Relaxed point defects in Ba2IrNbO6 (Fm-3m)

Each is one defect in a periodic cell, named by the atoms that it adds and removes. Nearby atoms may have rearranged, and its site needn't be the most stable one. Unless it was free, the lattice is the bulk crystal's, which may come from another functional.

Nb in place of one O atom (Ba12Ir6Nb7O35, charge -3, atomic moments summing to 1.6 μB), loosely relaxed in r2SCAN:
60
Lattice="8.1134 4.0567 -4.0567 4.0567 -8.1134 -4.0567 -4.0567 -4.0567 -8.1134" pbc="T T T"
Ba 6.042 -6.089 -14.2
O 1.996 -8.133 -12.175
Ir 4.034 -8.099 -12.168
O 6.069 -8.139 -12.17
O 8.023 -6.137 -12.176
O 4.075 -6.023 -12.18
Nb 4.049 -4.017 -12.176
O 6.064 -3.993 -12.195
O 3.925 -2.042 -12.16
O 0.024 -8.126 -10.166
Ba 2.086 -6.097 -10.155
Ba 6.062 -6.128 -10.17
O 0.352 -4.092 -10.21
O 4.063 -4.055 -10.164
O 4.104 -8.118 -10.115
O 8.049 -4.078 -10.145
Ba 6.114 -2.078 -10.097
Ba 1.982 -2.036 -10.107
O 3.943 0.013 -10.121
Ba 2.081 -10.034 -10.022
O 6.066 0.033 -8.152
O 2.048 -8.205 -8.113
Ir 0.01 -8.135 -8.125
Nb 4.075 -8.118 -8.07
O 0.385 -6.173 -8.128
O 4.058 -6.112 -8.119
O 8.037 -6.087 -8.135
Nb 0.137 -4.134 -8.12
Ir 4.094 -4.06 -8.119
O 6.082 -4.051 -8.138
Nb 8.029 -4.063 -8.132
O 9.888 -4.1 -8.103
Nb -1.969 -3.972 -8.12
O 2.139 -3.952 -8.085
Ir 11.958 -4.045 -8.103
O -0.105 -2 -8.124
O 4.099 -2.015 -8.121
O 8.063 -2.038 -8.112
Nb 4.036 -0.008 -8.143
Ba 6.106 -5.994 -6.19
O 3.977 -8.119 -6.089
Ba 2.042 -6.089 -6.08
O 4.072 -4.061 -6.067
O 8.03 -4.034 -6.103
Ba 2.018 -2.026 -6.105
Ba 6.071 -2 -6.079
O 3.989 0.001 -6.135
Ba 6.045 2.022 -6.091
O 0.337 -4.069 -6.021
O 8.077 0.02 -6.046
Nb 4.062 -4.08 -4.06
O 4.081 -2.066 -4.075
Ir 4.075 -0.019 -4.077
O 6.105 -0.03 -4.141
O 3.99 -6.06 -4.042
Ir 0.018 -4.05 -4.044
O 2.055 -4.069 -3.998
O 0.044 -2.008 -4.028
O 2.03 0.002 -3.958
Ba 2.098 -2.09 -2.096

Nb in place of one O atom (Ba12Ir6Nb7O35, charge +2, atomic moments summing to 0.9 μB), loosely relaxed in r2SCAN:
60
Lattice="8.1134 4.0567 -4.0567 4.0567 -8.1134 -4.0567 -4.0567 -4.0567 -8.1134" pbc="T T T"
Ba 6.062 -6.132 -14.184
O 2.036 -8.118 -12.18
O 6.045 -4.11 -12.246
Ir 8.069 -4.013 -12.164
O 4.336 -1.989 -12.152
Ir 0.079 -12.093 -12.056
Ir 4.063 -8.066 -12.14
O 6.103 -8.057 -12.096
O 8.145 -6.074 -12.115
O 4.013 -6.04 -12.136
Nb 4.067 -4.087 -12.132
O 0.002 -8.133 -10.195
O 4.095 -4.049 -10.157
Ba 2.061 -1.979 -10.157
O 4.011 -8.082 -10.097
Ba 1.946 -6.072 -10.127
Ba 6.105 -6.067 -10.119
O 8.048 -4.037 -10.112
Ba 1.965 -10.085 -10.046
O -0.309 -4.057 -10.011
Ba 6.047 -2.072 -9.965
O 4.01 0.052 -10.047
Nb -1.98 -4.847 -8.869
O 2.065 -4.188 -8.233
Nb 4.072 -8.1 -8.145
O 4.105 -6.12 -8.098
O 8.068 -6.07 -8.07
O -0.322 -5.969 -8.08
Ir 4.081 -4.071 -8.119
Nb 8.108 -4.059 -8.104
O 10.051 -4.087 -8.13
O 6.098 -4.029 -8.065
O 8.092 -2.064 -8.097
O 0.015 -1.952 -8.061
O 4.011 -1.998 -8.077
Nb 4.048 0.04 -8.05
O 6.032 0.002 -8.077
Ir 8.045 -0.045 -8.118
O 2.057 -8.055 -8.022
Nb 0.175 -3.845 -7.911
Ba 6.113 -5.962 -6.153
Ba 2.036 -6.161 -6.075
O 4.072 -4.075 -6.088
O 8.145 -4.04 -6.076
Ba 2.124 -1.972 -6.085
Ba 6.085 -2.002 -6.063
O 4.359 -8.134 -6.018
O -0.045 -4.022 -6.04
O 7.998 -0.056 -6.046
O 4.101 0.015 -6.05
Ba 6.094 2.054 -6.038
O 2.026 -4.243 -4.252
Nb 4.151 -4.117 -4.125
O 4.069 -2.085 -4.085
O -0.108 -2.016 -4.097
O 1.995 -0.098 -4.101
O 4.089 -6.054 -4.035
Ir 4.025 -0.007 -3.996
O 6.111 0.104 -3.962
Ba 1.927 -2.58 -2.565

Nb in place of one Ba atom (Ba11Ir6Nb7O36, charge +3), loosely relaxed in r2SCAN:
60
Lattice="8.1134 4.0567 -4.0567 4.0567 -8.1134 -4.0567 -4.0567 -4.0567 -8.1134" pbc="T T T"
Ba 6.061 -6.11 -14.203
O 6.099 -8.08 -12.279
Ir 4.065 -8.112 -12.17
O 4.04 -6.075 -12.165
O 8.073 -6.097 -12.2
Nb 4.046 -4.053 -12.167
O 4.047 -2.061 -12.191
O 6.076 -4.023 -12.081
O 2.047 -8.489 -11.69
Nb 2.913 -9.782 -10.194
O -0.16 -8.11 -10.163
Ba 2.007 -6.067 -10.184
Ba 6.126 -6.061 -10.183
O 3.989 -4.074 -10.158
O 4.089 -0.01 -10.162
O 4.223 -8.289 -10.142
O 8.188 -4.069 -10.137
O 0.029 -4.027 -10.116
Ba 2.048 -2.012 -10.148
Ba 6.032 -2.018 -10.135
O 2.099 -8.446 -8.609
Ir 0.015 -8.147 -8.163
O -2.028 -4.078 -8.226
Nb -0.054 -4.139 -8.194
O 6.081 -4.076 -8.178
Nb 4.09 0.06 -8.2
O 0.016 -6.069 -8.074
O 3.974 -6.12 -8.115
O 8.081 -6.069 -8.103
Ir 4.033 -4.063 -8.102
Nb 8.089 -4.066 -8.134
O 10.092 -4.07 -8.067
Ir 12.146 -4.066 -8.119
O 4.074 -2.012 -8.139
O 8.076 -2.035 -8.139
O 6.047 0.022 -8.068
Nb 4.13 -8.021 -7.981
O 1.94 -4.047 -8.004
O -0.06 -2.017 -7.917
O 3.929 -8.148 -6.105
O 8.013 -4.057 -6.086
O -0.371 -3.63 -6.095
Ba 2.248 -2.043 -6.111
Ba 6.082 -2 -6.122
O 4.025 0.018 -6.123
O 8.167 -0.023 -6.08
Ba 6.025 1.991 -6.097
Ba 1.972 -6.065 -6.016
Ba 6.094 -6.022 -6.032
O 4.171 -4.075 -6.019
O -0.054 -1.982 -4.311
O 2.016 -4.023 -4.153
O 3.968 -6.09 -4.09
Ir -0.061 -4.023 -4.09
Ir 4.058 -0.009 -4.063
O 6.096 0.01 -4.095
Nb 3.98 -4.134 -3.993
O 4.144 -2.098 -4.04
O 1.993 -0.008 -3.98
Ba 1.997 -2.102 -2.024

Nb in place of one Ba atom (Ba11Ir6Nb7O36, charge +2, atomic moments summing to 0.9 μB), loosely relaxed in r2SCAN:
60
Lattice="8.1134 4.0567 -4.0567 4.0567 -8.1134 -4.0567 -4.0567 -4.0567 -8.1134" pbc="T T T"
Ba 6.071 -6.109 -14.2
O 6.107 -8.084 -12.277
Ir 4.069 -8.118 -12.17
O 4.045 -6.074 -12.159
O 8.067 -6.098 -12.189
Nb 4.051 -4.059 -12.166
O 4.045 -2.062 -12.193
O 6.071 -4.022 -12.077
O 2.052 -8.463 -11.708
Nb 2.879 -9.805 -10.2
O -0.164 -8.098 -10.161
Ba 2.011 -6.078 -10.17
Ba 6.119 -6.071 -10.178
O 3.987 -4.072 -10.155
O 4.082 -0.019 -10.16
O 4.177 -8.205 -10.131
O 8.189 -4.072 -10.135
O 0.03 -4.046 -10.119
Ba 2.044 -2.019 -10.144
Ba 6.043 -2.013 -10.139
O 2.089 -8.392 -8.555
Ir 0.015 -8.143 -8.156
O -2.031 -4.079 -8.228
Nb -0.053 -4.114 -8.18
O 6.086 -4.072 -8.179
Nb 4.09 0.058 -8.197
O 0.012 -6.063 -8.069
O 3.983 -6.114 -8.096
O 8.08 -6.074 -8.107
Ir 4.039 -4.06 -8.097
Nb 8.094 -4.068 -8.129
O 10.095 -4.074 -8.066
Ir 12.146 -4.066 -8.123
O 4.077 -2.006 -8.133
O 8.087 -2.046 -8.137
O 6.054 0.023 -8.076
Nb 4.108 -8.031 -8.011
O 1.95 -4.051 -8.004
O -0.062 -2.037 -8.002
O 3.931 -8.144 -6.114
O 8.023 -4.068 -6.096
O -0.343 -3.689 -6.1
Ba 2.202 -2.029 -6.118
Ba 6.084 -2.003 -6.119
O 4.029 0.012 -6.125
O 8.173 -0.028 -6.072
Ba 6.038 1.995 -6.107
Ba 1.975 -6.064 -6.026
Ba 6.091 -6.036 -6.038
O 4.176 -4.068 -6.018
O -0.078 -1.991 -4.274
O 2.028 -4.023 -4.155
O 3.969 -6.088 -4.091
Ir -0.045 -4.033 -4.086
Ir 4.059 -0.014 -4.065
O 6.098 0.01 -4.096
Nb 3.997 -4.128 -3.992
O 4.144 -2.097 -4.047
O 1.99 -0.017 -3.988
Ba 1.996 -2.089 -2.027

Nb in place of one Ir atom (Ba12Ir5Nb7O36, charge +2), loosely relaxed in r2SCAN:
60
Lattice="8.1134 4.0567 -4.0567 4.0567 -8.1134 -4.0567 -4.0567 -4.0567 -8.1134" pbc="T T T"
Ba 6.061 -6.05 -14.173
O 2.003 -8.131 -12.163
Ir 4.057 -8.127 -12.181
O 6.112 -8.109 -12.187
O 4.054 -6.078 -12.168
O 8.11 -6.114 -12.185
Nb 4.053 -4.103 -12.166
Ir 8.114 -4.059 -12.17
O 6.056 -4.046 -12.168
O 4.055 -2 -12.166
O 0.005 -8.13 -10.169
O 4.057 -4.051 -10.17
O 4.056 -0.001 -10.165
Ba 2.054 -10.118 -10.106
O 4.06 -8.114 -10.133
Ba 2.023 -6.084 -10.135
Ba 6.09 -6.081 -10.139
O -0.017 -4.056 -10.105
O 8.126 -4.055 -10.116
Ba 2.003 -2.061 -10.108
Ba 6.111 -2.055 -10.114
Nb 4.061 -8.112 -8.158
O 2.058 -8.114 -8.102
O -0.013 -6.062 -8.11
O 4.057 -6.116 -8.106
O 8.131 -6.051 -8.11
O -2.055 -4.058 -8.109
Nb 0.032 -4.059 -8.108
O 2.012 -4.062 -8.106
Ir 4.057 -4.057 -8.112
O 6.101 -4.052 -8.117
Nb 8.082 -4.054 -8.113
O 10.169 -4.054 -8.112
O -0.016 -2.063 -8.113
O 8.126 -2.052 -8.113
O 4.056 -1.999 -8.118
Nb 4.052 -0.003 -8.068
O 6.056 0 -8.121
Ir 8.113 0.002 -8.109
O 4.059 -8.11 -6.056
Ba 2.004 -6.06 -6.109
Ba 6.11 -6.053 -6.115
O -0.012 -4.058 -6.106
O 4.057 -4.063 -6.054
O 8.131 -4.058 -6.117
Ba 2.026 -2.034 -6.083
Ba 6.088 -2.031 -6.088
O 4.055 0 -6.09
O 8.109 0.017 -6.054
Ba 6.061 2.005 -6.118
O 4.059 -6.11 -4.056
O 2.058 -4.068 -4.055
Nb 4.062 -4.015 -4.057
O 4.06 -2.036 -4.055
O 6.112 0.018 -4.061
Nb 8.114 4.054 -4.057
O 0.005 -1.999 -4.037
O 2.002 -0.006 -4.036
Ir 4.057 0.012 -4.042
Ba 2.055 -2.065 -2.052

One Ba vacancy (Ba25Ir13Nb13O78, charge -2), loosely relaxed in r2SCAN:
129
Lattice="12.1701 0 -4.0567 4.0567 -12.1701 0 0 4.0567 -12.1701" pbc="T T T"
O 12.167 -8.111 -14.222
Ba 10.133 -6.1 -14.192
Ba 14.247 -6.086 -14.199
O 12.167 -4.06 -14.174
Ba 10.134 -2.033 -14.194
O 8.107 -0.001 -14.17
O 12.166 0.001 -14.223
Ba 10.143 2.035 -14.186
Ir 4.057 -8.11 -12.167
O 6.096 -8.146 -12.206
O 10.105 -8.11 -12.169
Ir 12.167 -8.111 -12.171
O 14.229 -8.113 -12.174
O 4.02 -6.072 -12.204
O 8.144 -6.101 -12.205
O 12.168 -6.062 -12.171
Ir 8.106 -4.064 -12.165
O 10.163 -4.059 -12.17
Nb 12.168 -4.064 -12.17
O 14.173 -4.061 -12.171
O 6.067 -4.027 -12.201
O 4.055 -2.063 -12.166
O 12.168 -2.058 -12.17
O 8.111 -2.007 -12.167
O 2.002 0 -12.168
Ir 4.054 -0.001 -12.168
O 6.105 -0.001 -12.166
Nb 8.106 -0.005 -12.167
O 10.115 -0.001 -12.171
Ir 12.17 0.002 -12.171
O 8.109 2.004 -12.169
O 4.051 2.061 -12.168
O 12.171 2.058 -12.174
Nb 8.057 -8.06 -12.115
Nb 4.11 -4.113 -12.116
O 8.14 -8.14 -10.157
O 12.168 -4.06 -10.165
O 4.022 -4.029 -10.157
Ba 2.034 -2.036 -10.156
O 8.112 0.001 -10.167
Ba 6.075 2.037 -10.158
Ba 10.164 2.052 -10.167
O 4.021 -8.148 -10.129
O 12.168 -8.11 -10.12
Ba 10.087 -6.086 -10.142
Ba 14.204 -6.101 -10.149
O 8.145 -4.026 -10.125
Ba 6.082 -2.081 -10.142
Ba 10.134 -2.035 -10.128
O 4.054 -0.001 -10.12
O 12.173 -0.001 -10.117
Ba 2.026 2.081 -10.144
Nb 4.108 -8.058 -8.169
Nb 8.057 -4.111 -8.168
O 12.166 -10.113 -8.117
O 6.067 -8.146 -8.084
Ir 8.105 -8.107 -8.119
O 10.161 -8.11 -8.114
Nb 12.163 -8.111 -8.118
O 14.172 -8.113 -8.115
O 4.02 -6.1 -8.082
O 8.144 -6.068 -8.079
O 12.168 -6.11 -8.112
Ir 4.06 -4.062 -8.12
O 10.109 -4.059 -8.114
Ir 12.167 -4.061 -8.113
O 6.099 -4.022 -8.08
O 8.111 -2.058 -8.116
O 4.055 -2.005 -8.117
O 12.17 -2.005 -8.116
O 2.051 0.001 -8.117
Nb 4.054 0.001 -8.121
O 6.059 0.001 -8.117
Ir 8.111 -0.001 -8.118
O 10.165 0.002 -8.118
Nb 12.169 0.003 -8.106
O 4.054 2.006 -8.118
Ba 6.068 -10.134 -6.092
Ba 10.135 -10.137 -6.09
Ba 14.204 -10.128 -6.081
O 4.057 -8.111 -6.12
O 8.109 -8.114 -6.062
O 12.167 -8.113 -6.109
Ba 6.082 -6.085 -6.139
Ba 10.132 -6.071 -6.091
Ba 14.221 -6.11 -6.06
O 4.056 -4.057 -6.064
O 8.109 -4.057 -6.115
O 12.17 -4.062 -6.06
Ba 2.031 -2.034 -6.09
Ba 6.096 -2.034 -6.093
Ba 10.119 -2.048 -6.105
O 4.054 0.001 -6.115
O 8.109 0.002 -6.062
O 12.165 -0.002 -6.109
O 4.056 -10.166 -4.057
O 12.168 -10.166 -4.059
O 8.108 -10.117 -4.057
Ir 4.057 -8.114 -4.057
O 6.106 -8.113 -4.057
Nb 8.104 -8.113 -4.057
O 10.11 -8.114 -4.056
Ir 12.17 -8.115 -4.055
O 14.226 -8.117 -4.054
O 4.059 -6.063 -4.057
O 8.107 -6.109 -4.056
O 12.168 -6.06 -4.052
O 2.055 -4.06 -4.058
Nb 4.057 -4.061 -4.062
O 6.057 -4.056 -4.057
Ir 8.107 -4.056 -4.058
O 10.162 -4.059 -4.055
Nb 12.17 -4.049 -4.056
O 4.054 -2.053 -4.057
O 12.165 -2.052 -4.058
O 8.107 -2.003 -4.056
O 2.001 -0.003 -4.056
Ir 4.053 0.002 -4.055
O 6.108 0.005 -4.058
Nb 8.118 0.001 -4.054
O 10.116 -0.001 -4.058
O 8.107 -8.113 -2.051
O 4.055 -4.057 -2.053
Ba 6.081 -10.143 -1.977
O 4.056 -8.118 -1.995
Ba 6.066 -6.092 -2.02
Ba 2.04 -2.024 -2.02
Ba 6.057 -2.004 -2.004
O 4.051 0.003 -1.999
